Relaxed structures from a DFT study of the asymmetric 34.3° tilt grain boundary about [110], (-6 6 5)/(1 -1 -3) in CsCl-type NiAl

They can include metastable forms and reference structures, such as a clean host or a free molecule. Learned potentials proposed many of the starting structures, and made any amorphous part.

A form of the boundary (175 Al and 175 Ni atoms), relaxed in r2SCAN:
350
Lattice="4.05 0 -0.0004 2.025 20.0461 0.006 -2.0084 -2.1142 51.3941" pbc="T T T"
Al 2.025 0 0
Ni 4.05 8.28 0.209
Al 2.025 16.51 0.207
Ni 2.025 4.787 0.545
Al 4.05 12.999 0.498
Ni 4.05 1.247 0.76
Al 2.025 9.515 0.891
Ni 4.049 17.758 0.952
Ni 2.025 14.233 1.203
Al 4.05 6.026 1.267
Al 2.025 2.509 1.505
Ni 4.05 10.742 1.581
Al 2.025 19.007 1.698
Al 4.05 15.48 1.925
Ni 2.025 7.271 1.979
Ni 4.05 3.766 2.265
Al 2.025 11.972 2.265
Ni 2.025 0.221 2.46
Al 4.05 8.492 2.678
Ni 2.024 16.718 2.674
Al 2.025 5.012 3.021
Ni 4.05 13.203 2.96
Al 4.05 1.48 3.216
Ni 2.025 9.716 3.38
Al 4.05 17.979 3.409
Al 2.025 14.447 3.66
Ni 4.05 6.261 3.763
Ni 2.025 2.732 3.963
Al 4.05 10.95 4.039
Ni 2.025 19.24 4.143
Ni 4.05 15.694 4.378
Al 2.025 7.472 4.477
Al 4.05 3.987 4.731
Ni 2.025 12.177 4.724
Al 2.025 0.445 4.916
Al 2.025 16.959 5.131
Ni 4.05 8.707 5.163
Al 4.05 13.426 5.411
Ni 2.025 5.23 5.541
Ni 0 1.692 5.681
Al 2.025 9.93 5.881
Ni 4.05 18.204 5.855
Ni 2.025 14.681 6.084
Al 4.05 6.462 6.293
Al 2.025 2.936 6.415
Ni 4.05 11.164 6.464
Al 2.025 19.448 6.574
Al 4.05 15.936 6.819
Ni 2.025 7.702 6.973
Ni 4.05 4.158 7.2
Al 2.025 12.404 7.187
Ni 2.025 0.672 7.395
Ni 2.025 17.172 7.62
Al 4.05 8.919 7.668
Ni 4.051 13.671 7.834
Al 2.025 5.471 8.032
Al 0 1.882 8.213
Al 4.05 18.414 8.322
Ni 2.025 10.168 8.438
Al 2.025 14.884 8.48
Ni 2.025 3.129 8.817
Al 4.05 11.436 8.852
Ni 2.024 19.607 8.928
Ni 4.05 6.729 8.996
Ni 4.05 16.163 9.268
Al 2.025 7.975 9.52
Al 4.05 4.329 9.625
Ni 2.025 12.621 9.698
Al 2.025 0.867 9.848
Ni 4.049 9.268 10.093
Al 2.025 17.474 10.185
Al 4.05 13.881 10.299
Ni 2.025 5.756 10.516
Ni 2.025 15.124 10.759
Ni 4.051 18.591 10.773
Al 2.024 10.291 11.143
Ni 0.001 -0.093 11.235
Ni 4.048 11.663 11.151
Ni 0.001 2.232 11.272
Al 2.025 3.416 11.31
Al 4.05 7.224 11.64
Al 4.05 16.23 11.658
Ni 4.05 4.781 11.892
Al 2.026 13.233 12.171
Al 2.026 0.535 12.397
Ni 4.05 9.554 12.638
Al 2.025 5.447 13.021
Ni 2.025 16.043 12.985
Al 2.024 18.474 13.023
Ni 2.025 7.839 13.335
Al 4.051 11.931 13.396
Ni 4.05 14.382 13.579
Ni 0.001 0.878 13.656
Al 0 3.349 13.75
Al 2.026 10.167 13.997
Al 4.05 16.805 14.182
Ni 4.05 5.916 14.266
Ni 4.05 19.261 14.515
Ni 2.026 12.63 14.558
Al 4.05 8.319 14.725
Al 2.026 1.66 14.854
Al 2.025 14.972 15.029
Ni 2.025 4.11 15.19
Ni 2.025 17.461 15.308
Ni 4.051 10.685 15.363
Al 2.026 6.553 15.573
Al 0 -0.187 15.786
Al 4.051 13.187 15.833
Ni 0.001 2.283 16.034
Ni 2.025 8.935 16.158
Ni 4.05 15.607 16.314
Al 0.001 4.706 16.461
Al 2.026 11.348 16.653
Al 4.051 18.053 16.664
Ni 4.051 7.119 16.893
Ni 2.025 0.45 17.062
Ni 2.027 13.773 17.129
Al 2.026 2.89 17.384
Al 4.051 9.521 17.482
Al 2.026 16.242 17.54
Ni 2.026 5.316 17.773
Ni 2.026 18.668 17.938
Ni 4.052 11.954 17.963
Al 0.002 1.08 18.303
Al 2.027 7.719 18.281
Al 4.052 14.394 18.42
Ni 0.002 3.507 18.667
Ni 2.027 10.144 18.805
Ni 4.052 16.848 18.834
Al 0.002 5.923 19.113
Al 2.027 -0.759 19.22
Al 2.028 12.573 19.264
Ni 2.028 1.682 19.588
Ni 4.052 8.336 19.625
Ni 2.028 15.012 19.685
Al 2.028 4.114 19.983
Al 4.053 10.761 20.103
Al 2.028 17.46 20.109
Ni 2.028 6.529 20.444
Ni 0.003 -0.141 20.501
Ni 4.053 13.199 20.57
Al 0.003 2.3 20.876
Al 2.028 8.943 20.938
Al 4.054 15.637 20.984
Ni 0.004 4.727 21.309
Ni 2.029 11.372 21.401
Ni 4.054 18.079 21.395
Al 2.029 0.472 21.781
Al 0.004 7.136 21.771
Al 2.029 13.813 21.849
Ni 2.029 2.902 22.169
Ni 4.054 9.562 22.25
Ni 2.029 16.246 22.273
Al 2.029 5.326 22.617
Al 4.054 11.991 22.705
Al 2.029 18.686 22.678
Ni 0.004 1.08 23.07
Ni 2.029 7.749 23.087
Ni 4.055 14.425 23.145
Al 0.005 3.509 23.481
Al 2.03 10.175 23.552
Al 4.055 16.861 23.564
Ni 0.005 5.935 23.932
Ni 2.03 -0.748 23.955
Ni 2.03 12.604 23.997
Al 2.03 1.69 24.361
Al 0.005 8.36 24.393
Al 2.03 15.039 24.441
Ni 2.03 4.116 24.781
Ni 4.055 10.792 24.854
Ni 2.03 17.474 24.862
Al 2.03 6.543 25.238
Al 0.005 -0.137 25.251
Al 4.055 13.22 25.305
Ni 0.006 2.3 25.66
Ni 2.031 8.974 25.697
Ni 4.056 15.648 25.735
Al 0.006 4.728 26.09
Al 4.056 18.085 26.143
Al 2.031 11.405 26.156
Ni 2.031 0.474 26.532
Ni 0.006 7.156 26.541
Ni 2.031 13.832 26.614
Al 2.031 2.909 26.953
Al 4.056 9.588 27.001
Al 2.031 16.258 27.034
Ni 2.032 5.344 27.398
Ni 2.031 18.696 27.439
Ni 4.056 12.013 27.463
Al 0.006 1.086 27.83
Al 2.031 7.773 27.843
Al 4.057 14.439 27.913
Ni 0.007 3.522 28.25
Ni 2.032 10.198 28.308
Ni 4.057 16.867 28.325
Al 2.032 -0.738 28.717
Al 0.007 5.957 28.69
Al 2.032 12.622 28.777
Ni 2.032 1.701 29.122
Ni 0.007 8.386 29.144
Ni 2.032 15.045 29.226
Al 2.032 4.135 29.546
Al 4.058 10.811 29.624
Al 2.033 17.475 29.614
Ni 0.008 -0.131 30
Ni 2.033 6.576 29.994
Ni 4.057 13.221 30.085
Al 0.008 2.311 30.41
Al 2.033 9.005 30.457
Al 4.058 15.648 30.518
Ni 0.008 4.748 30.825
Ni 4.058 18.089 30.893
Ni 2.033 11.419 30.95
Al 2.033 0.488 31.285
Al 0.008 7.186 31.292
Al 2.033 13.833 31.412
Ni 2.033 2.936 31.71
Ni 0.009 9.612 31.769
Ni 2.034 16.266 31.806
Al 2.034 5.375 32.131
Al 2.034 18.707 32.174
Al 4.059 12.025 32.282
Ni 0.009 1.1 32.561
Ni 2.034 7.804 32.589
Ni 4.06 14.44 32.728
Al 0.009 3.554 32.974
Al 2.035 10.229 33.114
Al 4.06 16.868 33.092
Ni 0.009 5.994 33.432
Ni 2.035 -0.72 33.457
Ni 2.035 12.631 33.621
Al 2.035 1.706 33.854
Al 0.01 8.427 33.913
Al 2.035 15.057 34.011
Ni 2.035 4.174 34.265
Ni 2.036 17.498 34.333
Ni 0.01 10.828 34.502
Al 0.011 -0.105 34.73
Al 2.035 6.6 34.741
Al 4.06 13.242 34.933
Ni 0.011 2.341 35.08
Ni 2.036 9.013 35.237
Ni 4.061 15.665 35.361
Al 0.01 4.76 35.561
Al 4.061 18.135 35.609
Al 2.036 11.395 35.822
Ni 0.011 7.263 36.032
Ni 2.036 0.487 36.087
Ni 2.036 13.838 36.205
Al 2.036 2.976 36.366
Al 2.036 16.287 36.541
Al 0.011 9.629 36.67
Ni 2.036 5.318 36.837
Ni 0.011 -1.313 36.88
Ni 0.011 12.032 37.129
Al 0.011 1.143 37.213
Al 2.036 7.781 37.398
Al 4.061 14.599 37.645
Ni 4.061 17.07 37.738
Ni 0.011 3.566 37.815
Al 0.01 6.017 37.999
Ni 2.036 10.109 38.06
Al 2.037 -0.526 38.371
Ni 2.036 1.905 38.41
Al 2.036 12.501 38.373
Ni 0.011 8.394 38.756
Al 2.036 17.412 38.998
Al 2.036 4.715 39.224
Ni 0.012 13.167 39.502
Al 0.011 1.717 39.737
Al 0.011 10.724 39.754
Al 2.036 14.532 40.085
Ni 4.061 15.716 40.122
Ni 0.013 6.285 40.243
Ni 4.061 18.041 40.159
Al 2.037 7.657 40.251
Ni 0.011 -0.643 40.621
Ni 2.037 2.823 40.635
Ni 2.036 12.192 40.878
Al 0.011 4.067 41.095
Al 2.036 0.474 41.209
Ni 0.012 8.68 41.301
Al 2.036 17.081 41.547
Ni 2.036 5.327 41.697
Al 0.011 13.618 41.77
Al 2.037 9.972 41.874
Ni 0.011 1.785 42.127
Ni 0.011 11.219 42.399
Ni 2.037 -1.659 42.467
Al 0.011 6.512 42.542
Ni 2.036 14.819 42.578
Al 2.036 3.063 42.915
Ni 2.036 7.779 42.957
Al 0.012 -0.466 43.072
Al 4.062 16.065 43.182
Al 2.037 12.477 43.363
Ni 0.011 4.276 43.561
Al 0.012 9.028 43.726
Ni 2.036 0.776 43.774
Ni 2.036 17.276 44
Al 2.037 5.543 44.208
Ni 0.011 13.79 44.195
Ni 2.037 10.246 44.421
Al 0.012 2.012 44.575
Al 2.036 -1.5 44.82
Ni 0.011 6.783 44.931
Al 2.036 15.012 44.98
Al 0.012 11.485 45.102
Ni 2.036 3.267 45.311
Ni 0.011 -0.256 45.539
Al 2.036 8.018 45.514
Ni 4.061 16.255 45.714
Ni 2.036 12.718 45.854
Al 0.011 4.522 45.983
Ni 0.011 9.241 46.231
Al 2.037 0.989 46.264
Al 2.036 17.503 46.479
Ni 2.036 5.771 46.67
Al 0.011 13.96 46.663
Al 2.036 10.476 46.917
Ni 0.011 2.254 47.016
Ni 2.037 -1.293 47.252
Al 0.011 6.998 47.355
Ni 2.036 15.215 47.431
Ni 0.011 11.687 47.632
Al 2.036 3.501 47.734
Al 0.012 -0.031 47.986
Ni 2.036 8.232 48.015
Al 0.012 16.468 48.179
Ni 0.012 4.744 48.435
Al 2.036 12.936 48.374
Ni 2.037 1.23 48.721
Al 0.011 9.455 48.716
Ni 2.037 17.726 48.934
Al 2.036 5.976 49.129
Ni 0.011 14.182 49.129
Ni 2.036 10.677 49.416
Al 0.012 2.468 49.469
Al 2.036 -1.059 49.696
Ni 0.011 7.206 49.814
Al 2.036 15.439 49.889
Al 0.011 11.922 50.127
Ni 2.037 3.715 50.191
Ni 0.012 0.19 50.443
Al 2.036 8.433 50.503
Ni 0.012 16.701 50.634
Ni 2.036 13.161 50.849
Al 0.012 4.949 50.897
Al 2.037 1.438 51.187
Ni 0.011 9.668 51.186

A form of the boundary (163 Al and 163 Ni atoms), relaxed in r2SCAN:
326
Lattice="4.05 0 -0.0003 2.025 20.0461 0.0052 -2.0112 -2.8906 47.9052" pbc="T T T"
Ni 2.025 0 0
Al 4.05 8.27 0.17
Ni 2.025 16.529 0.293
Al 2.025 4.76 0.447
Ni 4.051 13.004 0.553
Al 4.05 1.244 0.725
Ni 2.025 9.509 0.881
Al 4.05 17.779 1.015
Ni 4.049 5.998 1.183
Al 2.025 14.259 1.279
Ni 2.025 2.49 1.453
Al 4.05 10.744 1.584
Ni 2.025 19.018 1.745
Al 2.025 7.243 1.912
Ni 4.05 15.514 2.023
Al 4.05 3.727 2.182
Ni 2.025 11.977 2.297
Al 2.025 0.219 2.464
Ni 4.05 8.489 2.646
Al 2.025 16.755 2.767
Ni 2.025 4.965 2.92
Al 4.05 13.235 2.997
Ni 4.05 1.457 3.195
Al 2.025 9.722 3.353
Ni 4.05 18.005 3.488
Al 4.05 6.219 3.644
Ni 2.025 14.481 3.731
Al 2.025 2.699 3.919
Ni 4.05 10.971 4.042
Al 2.025 19.234 4.21
Ni 2.025 7.466 4.391
Al 4.05 15.736 4.496
Ni 4.05 3.948 4.654
Al 2.026 12.198 4.768
Ni 2.026 0.421 4.935
Al 4.05 8.707 5.122
Ni 2.026 16.989 5.257
Al 2.025 5.189 5.39
Ni 4.051 13.43 5.407
Al 0.001 1.675 5.642
Ni 2.025 9.945 5.829
Al 4.051 18.21 5.981
Ni 4.05 6.432 6.097
Al 2.026 14.695 6.17
Ni 2.026 2.917 6.377
Al 4.05 11.164 6.512
Ni 2.026 19.449 6.674
Al 2.025 7.692 6.86
Ni 4.051 15.956 7.003
Al 4.05 4.166 7.153
Ni 2.026 12.38 7.252
Al 2.026 0.643 7.412
Ni 4.051 8.933 7.645
Ni 2.026 5.419 7.847
Al 4.051 13.638 7.784
Al 2.026 17.198 7.763
Ni 0.001 1.863 8.056
Al 2.025 10.174 8.331
Al 4.051 6.646 8.532
Ni 4.051 18.456 8.475
Ni 2.026 14.85 8.58
Al 2.026 3.146 8.823
Ni 4.051 11.45 8.941
Al 0.001 -0.393 9.164
Ni 2.026 7.941 9.36
Al 4.051 16.264 9.462
Ni 4.051 4.42 9.757
Ni 2.026 0.811 9.916
Al 2.026 12.589 9.866
Ni 4.051 13.971 10.044
Al 4.05 9.25 10.196
Al 2.026 5.626 10.347
Al 0.001 2.085 10.413
Ni 2.026 17.518 10.405
Ni 4.05 6.9 10.847
Ni 2.025 10.311 10.819
Al 2.026 15.165 10.961
Al 4.052 18.663 11.125
Ni 2.026 3.34 11.224
Ni 4.051 11.719 11.385
Ni 0.002 -0.036 11.579
Al 2.026 7.965 11.823
Ni 4.051 16.326 12.019
Al 4.051 13.902 12.321
Al 4.051 5.124 12.408
Al 2.026 1.055 12.527
Ni 0.001 2.691 12.598
Al 2.027 11.996 12.695
Al 2.026 17.484 12.972
Ni 4.052 7.658 13.21
Al 4.051 10.069 13.168
Ni 2.026 15.005 13.279
Al 2.026 3.6 13.653
Ni 2.026 6.062 13.916
Ni -0.001 -0.382 14.01
Ni 4.052 12.352 14.038
Al 2.026 8.476 14.432
Al 4.051 15.336 14.467
Ni 4.051 17.749 14.596
Al 0.001 1.875 14.688
Ni 0 4.314 14.812
Ni 2.027 10.888 14.9
Al 2.027 13.379 15.176
Al 2.025 0.077 15.291
Al 4.051 6.676 15.34
Ni 4.052 9.162 15.579
Ni 2.026 15.877 15.693
Ni 2.026 2.523 15.918
Al 2.026 18.286 16.01
Al 2.026 4.929 16.164
Al 4.051 11.534 16.217
Ni 4.053 13.989 16.533
Ni 2.025 7.336 16.63
Ni 0.001 0.618 16.667
Al 4.051 16.495 16.929
Al 2.027 9.747 17.032
Al 0.001 3.12 17.114
Ni 2.027 12.208 17.449
Ni 4.051 18.888 17.43
Ni 0.001 5.53 17.495
Al 2.027 14.641 17.82
Al 4.051 7.972 17.886
Al 2.027 1.251 17.959
Ni 2.027 17.077 18.205
Ni 2.027 3.716 18.374
Ni 4.051 10.388 18.358
Al 4.052 12.831 18.738
Al 0.002 -0.571 18.771
Al 2.027 6.142 18.784
Ni 4.052 15.262 19.123
Ni 0.003 1.859 19.232
Ni 2.027 8.573 19.204
Al 2.027 11.006 19.621
Al 4.052 17.678 19.582
Al 0.002 4.314 19.668
Ni 2.028 13.445 20.014
Ni 2.027 0.058 20.108
Ni 0.002 6.75 20.074
Al 2.028 15.875 20.428
Al 2.028 2.493 20.529
Al 4.053 9.179 20.5
Ni 2.028 4.924 20.946
Ni 4.053 11.625 20.915
Ni 2.028 18.292 20.909
Al 4.054 14.061 21.311
Al 0.003 0.674 21.388
Al 2.028 7.359 21.37
Ni 0.004 3.102 21.827
Ni 2.029 9.795 21.787
Ni 4.054 16.487 21.751
Al 2.029 -1.146 22.229
Al 0.004 5.536 22.245
Al 2.029 12.236 22.194
Ni 2.029 14.667 22.612
Ni 2.029 1.287 22.689
Ni 0.004 7.968 22.666
Al 2.029 3.717 23.122
Al 4.054 10.407 23.075
Al 2.03 17.088 23.063
Ni 0.004 -0.53 23.535
Ni 2.03 6.15 23.543
Ni 4.055 12.838 23.484
Al 4.055 15.27 23.913
Al 0.005 1.898 23.993
Al 2.03 8.584 23.953
Ni 0.004 4.331 24.422
Ni 2.03 11.018 24.363
Ni 4.056 17.699 24.371
Al 2.03 0.08 24.843
Al 0.005 6.762 24.831
Al 2.03 13.452 24.784
Ni 4.056 9.2 25.24
Ni 2.031 15.882 25.217
Ni 2.031 2.501 25.294
Al 2.031 4.933 25.711
Al 4.056 11.633 25.66
Al 2.031 18.315 25.677
Ni 2.031 7.373 26.119
Ni 4.056 14.066 26.079
Ni 0.006 0.681 26.155
Al 2.031 9.81 26.536
Al 4.056 16.495 26.518
Al 0.006 3.108 26.595
Ni 2.032 -1.123 26.997
Ni 0.006 5.544 26.991
Ni 2.031 12.245 26.96
Al 0.007 7.99 27.406
Al 2.031 14.675 27.377
Al 2.032 1.293 27.478
Ni 4.057 10.419 27.832
Ni 2.032 17.11 27.798
Ni 2.032 3.724 27.892
Al 4.057 12.855 28.238
Al 0.007 -0.51 28.324
Al 2.032 6.163 28.285
Ni 2.032 8.595 28.702
Ni 4.057 15.309 28.673
Ni 0.007 1.906 28.783
Al 2.033 11.026 29.122
Al 4.058 17.739 29.135
Al 0.007 4.338 29.168
Ni 0.009 6.78 29.548
Ni 2.033 13.453 29.532
Ni 2.033 0.091 29.701
Al 2.033 15.917 29.946
Al 0.009 9.196 30.019
Al 2.032 2.527 30.086
Ni 4.059 11.638 30.411
Ni 0.009 -1.719 30.476
Ni 2.033 4.96 30.457
Al 4.059 14.048 30.792
Al 2.033 7.422 30.874
Al 0.008 0.673 30.976
Ni 4.059 16.551 31.239
Ni 2.035 9.832 31.275
Ni 0.007 3.18 31.373
Al 0.008 5.635 31.689
Al 2.034 12.24 31.742
Al 2.034 -1.117 31.895
Ni 2.034 14.645 31.988
Ni 2.034 1.291 32.212
Ni 0.008 8.006 32.327
Al 0.009 10.492 32.566
Al 2.035 17.092 32.615
Al 2.033 3.789 32.73
Ni 2.033 6.281 33.005
Ni 4.059 12.854 33.094
Al 4.059 15.293 33.218
Ni 0.009 -0.58 33.31
Al 0.009 1.833 33.439
Al 2.033 8.692 33.474
Ni 0.008 4.816 33.868
Ni 4.061 17.55 33.896
Ni 2.034 11.107 33.99
Al 2.034 13.569 34.253
Ni 2.034 2.164 34.627
Al 0.009 7.099 34.738
Ni 0.008 9.511 34.695
Al 2.033 -0.315 34.934
Al 2.033 5.172 35.21
Ni 4.059 14.477 35.308
Al 2.033 16.113 35.379
Al 0.009 12.045 35.498
Al 0.009 3.266 35.585
Ni 0.009 0.842 35.887
Al 2.033 9.204 36.083
Ni 4.058 17.205 36.327
Ni 0.009 5.449 36.521
Ni 2.034 13.828 36.682
Al 0.008 -1.495 36.781
Al 2.034 2.003 36.945
Ni 2.034 6.858 37.087
Ni 0.009 10.269 37.059
Ni 2.033 -0.349 37.501
Al 4.058 15.083 37.492
Al 2.034 11.542 37.559
Al 0.009 7.918 37.71
Ni 0.009 3.198 37.862
Al 2.034 4.58 38.04
Ni 2.033 16.358 37.99
Ni 0.008 12.748 38.148
Al 0.009 0.904 38.444
Ni 2.034 9.227 38.546
Al 4.059 17.562 38.742
Ni 0.009 5.718 38.965
Al 2.034 14.022 39.083
Ni 2.034 2.318 39.326
Ni 0.009 -1.288 39.431
Al 0.009 10.522 39.374
Al 2.034 6.994 39.575
Ni 4.059 15.305 39.85
Al 2.034 -0.03 40.143
Al 0.009 3.53 40.121
Ni 2.034 11.749 40.059
Ni 0.009 8.236 40.261
Al 2.034 16.526 40.494
Ni 2.034 4.788 40.654
Al 0.009 13.003 40.753
Ni 0.008 1.212 40.903
Al 2.035 9.476 41.046
Ni 2.034 -2.281 41.232
Al 0.01 6.005 41.394
Ni 2.034 14.251 41.529
Al 2.034 2.473 41.736
Ni 0.009 10.736 41.809
Al 0.009 -1.041 41.925
Ni 2.035 7.224 42.077
Al 4.059 15.494 42.264
Ni 0.009 3.738 42.498
Al 2.034 11.98 42.516
Ni 2.034 0.179 42.648
Al 0.01 8.462 42.784
Ni 2.034 16.747 42.97
Al 2.034 4.97 43.138
Ni 0.009 13.22 43.252
Al 0.009 1.433 43.41
Ni 2.035 9.703 43.515
Al 2.034 -2.066 43.696
Ni 0.009 6.198 43.864
Al 2.035 14.469 43.986
Ni 2.034 2.688 44.175
Al 0.01 10.95 44.262
Ni 0.009 -0.837 44.418
Al 2.035 7.446 44.553
Ni 0.01 15.712 44.711
Al 0.009 3.934 44.909
Ni 2.034 12.203 44.986
Al 2.034 0.414 45.139
Ni 0.01 8.679 45.26
Al 2.035 16.949 45.442
Ni 2.035 5.192 45.609
Al 0.01 13.441 45.724
Ni 0.009 1.655 45.883
Al 2.035 9.926 45.994
Ni 2.035 -1.849 46.161
Al 0.01 6.425 46.321
Ni 2.035 14.678 46.453
Al 2.034 2.91 46.626
Ni 0.01 11.171 46.722
Al 0.009 -0.61 46.891
Ni 2.035 7.659 47.025
Al 0.01 15.925 47.18
Ni 0.009 4.164 47.353
Al 2.035 12.408 47.459
Ni 2.034 0.639 47.613
Al 0.01 8.898 47.736
